Cs3Rb2Ca2As3 (Imm2)

Cs3Rb2Ca2As3 was modelled from Rb5Ca2As3 (I4/mmm; itself a randomly generated crystal) by replacing 60% of the Rb by Cs in an ordered pattern.

Method
We optimised the atoms and lattice with plane-wave PBE, keeping the symmetry. We then ran the hybrid PBEsol0 on the result. For comparison we relaxed it with the machine-learned potential PET-MAD-S 1.6+D3(BJ).

Computing times, on virtual CPUs of a shared Intel Xeon (Granite Rapids) server
Method | k-points | One run
PBE | 5×5×5 | 89 s on 1 CPU
r2SCAN | 5×5×5 | 1.8 min on 1 CPU
PBEsol0 | 3×3×3 | 7.5 min on 2 CPUs
PET-MAD-S 1.6+D3(BJ) | n/a | under 1 s on 1 CPU
One run is the wall time to compute the 10-atom cell from scratch, at fixed geometry with those k-points, plus any analysis of its bands, orbitals and charges, which differs between methods.

Structure
The crystal is orthorhombic (Imm2). Its primitive cell in POSCAR format:
Cs3Rb2Ca2As3
1.0
0 -5.4541 0
-5.4881 0 0
2.744 -2.727 -13.1303
Ca As Rb Cs
2 3 2 3
Direct
0.249 0.251 0.5019
0.7491 0.7509 0.5017
0.0014 0.9986 0.9972
0.301 0.699 0.398
0.6967 0.3033 0.6066
0.5017 0.4983 0.9967
0.1027 0.3973 0.7947
0.3977 0.1023 0.2046
0.8989 0.6011 0.2022
0.6018 0.8982 0.7964

Properties
Property | Method and value
Band gap (eV) | PBE gives 0.18, PBEsol0 gives 1.21
Formation energy (eV/atom) | PBE gives −0.532, PET-MAD-S 1.6+D3(BJ) gives −0.732
Volume per atom (Å³) | PBE gives 39.30, PET-MAD-S 1.6+D3(BJ) gives 37.24
Bulk modulus (GPa) | PBE gives 17, PET-MAD-S 1.6+D3(BJ) gives 21

The PBE gap is so narrow that the bands may be crossed or inverted.

Stability
At 0 K, PBE finds no imaginary vibration at the zone centre, though PET-MAD-S 1.6+D3(BJ) finds a vibration that is very soft or unstable. Its PBE energy of mixing from Rb5Ca2As3 and Cs5Ca2As3 in the I4/mmm structure is +6 meV/atom.